Relaxed structures: PbSn4Te5

In PbSn4Te5, every Te atom was replaced by S or Se. Each began in the structure of PbSn4Te5, and the atoms and the lattice relaxed within its symmetry.

PbSn4Te5 (R-3m), relaxed in LDA (our DFT code):
{"group": "R-3m", "cell": {"a": 4.428, "c": 54.274}, "sites": [["Pb", "3a", 0, 0, 0], ["Sn", "6c", 0, 0, 0.1997], ["Sn", "6c", 0, 0, 0.4011], ["Te", "3b", 0, 0, 0.5], ["Te", "6c", 0, 0, 0.1008], ["Te", "6c", 0, 0, 0.2984]]}

PbSn4Te5 (R-3m), relaxed in vdW-DF2 (VASP):
{"group": "R-3m", "cell": {"a": 4.735, "c": 58.012}, "sites": [["Pb", "3a", 0, 0, 0], ["Sn", "6c", 0, 0, 0.1998], ["Sn", "6c", 0, 0, 0.4007], ["Te", "3b", 0, 0, 0.5], ["Te", "6c", 0, 0, 0.1005], ["Te", "6c", 0, 0, 0.2989]]}

PbSn4S5 (R-3m), relaxed in vdW-DF2 (VASP):
{"group": "R-3m", "cell": {"a": 4.297, "c": 52.628}, "sites": [["Pb", "3a", 0, 0, 0], ["S", "3b", 0, 0, 0.5], ["S", "6c", 0, 0, 0.1005], ["S", "6c", 0, 0, 0.2988], ["Sn", "6c", 0, 0, 0.1998], ["Sn", "6c", 0, 0, 0.4008]]}

PbSn4Se5 (R-3m), relaxed in LDA (our DFT code):
{"group": "R-3m", "cell": {"a": 4.186, "c": 51.338}, "sites": [["Pb", "3a", 0, 0, 0], ["Se", "3b", 0, 0, 0.5], ["Se", "6c", 0, 0, 0.1008], ["Se", "6c", 0, 0, 0.2983], ["Sn", "6c", 0, 0, 0.1997], ["Sn", "6c", 0, 0, 0.4011]]}

PbSn4Se5 (R-3m), relaxed in vdW-DF2 (VASP):
{"group": "R-3m", "cell": {"a": 4.465, "c": 54.71}, "sites": [["Pb", "3a", 0, 0, 0], ["Se", "3b", 0, 0, 0.5], ["Se", "6c", 0, 0, 0.1005], ["Se", "6c", 0, 0, 0.2988], ["Sn", "6c", 0, 0, 0.1998], ["Sn", "6c", 0, 0, 0.4007]]}
